Relaxed surfaces of InSn2Sb (R3m)

Miller indices refer to the conventional cell with roughly a = 4.6 Å, c = 22.6 Å. A slab's termination, or an adsorbate's site, needn't be the most stable one. Unless it was free, the lattice is the bulk crystal's, which may come from another functional.

A (01-12) slab (4 In, 4 Sb and 8 Sn atoms), relaxed in r2SCAN+rVV10 with the first 8 atoms held:
16
Lattice="4.6153 0 0 0 8.0131 0 0 0 26.5926" pbc="T T F"
Sn 0 2.662 10.94
In 2.308 6.687 10.946
Sn 2.308 1.333 11.884
Sb 0 5.329 11.88
Sn 2.308 1.333 14.709
In 0 5.358 14.716
Sb 2.308 4 15.649
Sn 0 0.004 15.653
Sn 2.308 3.909 6.695
In 0 0.099 7.859
Sn 0 2.901 8.107
Sb 2.308 6.474 8.081
Sn 0 0.266 18.54
In 2.308 3.811 18.486
Sn 2.308 6.675 18.794
Sb 0 2.799 19.787

A (10-11) slab (4 In, 4 Sb and 8 Sn atoms), relaxed in r2SCAN+rVV10 with the first 6 atoms held:
16
Lattice="4.6153 0 0 -2.3077 7.6736 0 0 0 29.5955" pbc="T T F"
Sb 2.308 7.647 12.587
Sn 2.308 4.862 13.078
Sn 0 4.168 14.553
In 0 1.392 15.043
Sb 2.308 0.667 16.523
Sn 0 5.556 17.014
In 0 1.102 8.271
Sb 0 7.027 8.433
Sn 0 4.022 9.054
Sn 2.308 3.465 10.634
In 2.308 0.641 11.058
Sn 2.308 4.796 18.503
In 2.308 1.993 19.046
Sb 0 1.585 20.716
Sn 0 4.583 21.022
Sn 2.308 6.284 21.086

A (01-18) slab (7 In, 7 Sb and 14 Sn atoms), relaxed in r2SCAN+rVV10 with the first 12 atoms held:
28
Lattice="4.6153 0 0 0 13.0658 0 0 0 28.2321" pbc="T T F"
Sb 0 1.661 11.794
In 2.308 3.31 11.815
Sn 0 8.201 11.803
Sn 2.308 9.831 11.799
In 0 0.049 14.127
Sn 2.308 4.94 14.115
Sn 0 6.571 14.111
Sb 2.308 11.467 14.105
Sn 0 1.68 16.427
Sn 2.308 3.31 16.423
Sb 0 8.206 16.417
In 2.308 9.854 16.439
Sb 0 7.906 6.846
Sn 0 1.429 6.859
In 2.308 9.315 7.663
Sn 2.308 2.797 7.81
Sn 0 0.061 9.434
In 0 6.677 9.406
Sb 2.308 4.997 9.516
Sn 2.308 11.469 9.484
Sb 2.308 5.034 18.682
Sn 0 0.058 18.766
Sn 2.308 11.476 18.758
In 0 6.726 18.861
In 2.308 2.845 20.427
Sn 2.308 9.324 20.562
Sb 0 1.46 21.266
Sn 0 7.92 21.486

A (10-14) slab (5 In, 5 Sb and 10 Sn atoms), relaxed in r2SCAN+rVV10 with the first 8 atoms held:
20
Lattice="4.6153 0 0 0 9.2472 0 0 0 29.054" pbc="T T F"
Sn 0 2.307 12.078
Sb 0 6.921 12.085
In 0 0.003 13.703
Sn 0 4.611 13.714
Sn 2.308 4.611 15.344
Sb 2.308 9.225 15.351
In 2.308 2.307 16.969
Sn 2.308 6.914 16.981
Sn 0 8.861 7.046
In 0 6.12 7.909
Sb 2.308 4.612 8.688
Sn 2.308 9.219 8.747
Sn 2.308 2.296 10.402
In 2.308 6.957 10.452
Sn 0 6.743 18.521
Sb 0 2.292 18.758
Sn 0 9.071 20.195
In 0 4.673 20.425
Sn 2.308 8.009 21.431
Sb 2.308 5.228 22.04

A (11-20) slab (7 In, 7 Sb and 14 Sn atoms), relaxed in r2SCAN+rVV10:
28
Lattice="7.9939 0 0 2.6646 7.5571 0 0 0 28.1859" pbc="T T F"
Sn 8.209 3.011 6.726
Sb 5.45 6.554 6.924
In 0.365 0.297 7.687
Sn 5.691 3.89 7.728
Sn 9.143 3.73 9.381
In 6.561 7.464 9.396
Sn 3.826 2.742 9.492
Sb 9.251 6.561 9.486
Sn 7.916 2.781 11.76
Sn 5.231 3.694 11.789
Sb 5.257 6.525 11.759
In 10.586 7.511 11.803
Sn 3.88 2.758 14.093
Sn 9.216 3.731 14.093
Sb 9.234 6.555 14.093
In 6.556 7.494 14.093
Sn 7.916 2.781 16.425
Sn 5.231 3.694 16.397
Sb 5.257 6.525 16.427
In 10.586 7.511 16.383
Sn 3.826 2.742 18.694
Sb 9.251 6.561 18.7
Sn 9.143 3.73 18.805
In 6.561 7.464 18.79
In 0.365 0.297 20.499
Sn 5.691 3.89 20.457
Sb 5.45 6.554 21.262
Sn 8.209 3.011 21.46

A (02-21) slab (14 In, 14 Sb and 28 Sn atoms), relaxed in r2SCAN+rVV10 with the first 24 atoms held:
56
Lattice="9.2306 0 0 -2.3077 15.1728 0 0 0 27.5265" pbc="T T F"
In 0 14.825 11.152
In 4.615 14.825 11.152
Sn 2.308 2.461 11.399
Sn 6.923 2.461 11.399
Sn 2.308 10.925 12.145
Sn 6.923 10.925 12.145
Sb 2.308 13.741 12.393
Sb 6.923 13.741 12.393
In 0 7.064 13.142
In 4.615 7.064 13.142
Sn 0 9.872 13.39
Sn 4.615 9.872 13.39
Sn 2.308 3.163 14.136
Sn 6.923 3.163 14.136
Sb 2.308 5.98 14.384
Sb 6.923 5.98 14.384
In 2.308 14.475 15.133
In 6.923 14.475 15.133
Sn 0 2.11 15.381
Sn 4.615 2.11 15.381
Sn 0 10.574 16.127
Sn 4.615 10.574 16.127
Sb 0 13.39 16.375
Sb 4.615 13.39 16.375
Sn 5.377 3.079 7.243
Sn 8.454 3.064 7.234
Sn 4.614 11.046 7.742
Sn 0.001 11.248 7.715
In 4.717 0.383 7.848
In 9.133 0.372 7.837
Sb 0.002 14.092 8.394
Sb 4.615 13.84 8.472
Sn 2.277 10.503 9.328
Sn 6.953 10.508 9.327
In 2.285 7.713 9.717
In 6.945 7.719 9.712
Sn -0.016 3.343 9.99
Sn 4.631 3.376 10.003
Sb -0.003 6.195 10.401
Sb 4.619 6.241 10.388
In 6.941 6.435 17.206
In 2.294 6.454 17.219
Sn 6.908 9.35 17.297
Sn 2.323 9.362 17.3
Sn 0.145 2.937 18.132
Sn 4.47 2.952 18.129
Sn 6.919 1.632 18.718
Sb -0.004 5.704 18.699
Sb 4.623 5.724 18.675
In -0.003 14.22 19.123
In 4.612 13.951 19.162
Sn -1.444 10.934 19.467
Sn 1.435 10.932 19.477
Sn 2.31 1.883 19.711
Sb 2.268 13.262 20.645
Sb 6.957 13.265 20.642

A (11-26) slab (7 In, 7 Sb and 14 Sn atoms), relaxed in r2SCAN+rVV10 with the first 12 atoms held:
28
Lattice="7.9939 0 0 2.6646 8.855 0 0 0 26.6625" pbc="T T F"
Sb 5.329 0.813 11.109
Sn 6.662 5.25 11.115
In 2.665 1.642 11.615
Sn 3.997 6.052 11.605
Sn 2.665 4.048 13.084
Sb 3.997 8.465 13.078
In 6.662 0.439 13.584
Sn 7.994 4.85 13.574
Sb 7.994 7.262 15.048
Sn 6.662 2.845 15.054
Sn 3.997 3.647 15.543
In 5.329 8.091 15.554
Sn 6.598 6.724 6.87
Sb 5.691 3.868 7.02
In 3.18 3.996 8.19
Sn 4.471 8.111 8.17
Sb 1.389 1.928 9.04
Sn 2.426 6.502 9.232
In 6.616 2.892 9.549
Sn 7.713 7.308 9.552
Sn 2.644 1.623 17.058
Sb 4.128 6.026 17.07
In 9.467 6.836 17.518
Sn 7.99 2.666 17.572
Sn 6.222 0.601 18.444
In 6.229 6.798 18.898
Sb 8.296 4.914 19.284
Sn 3.677 0.772 19.653
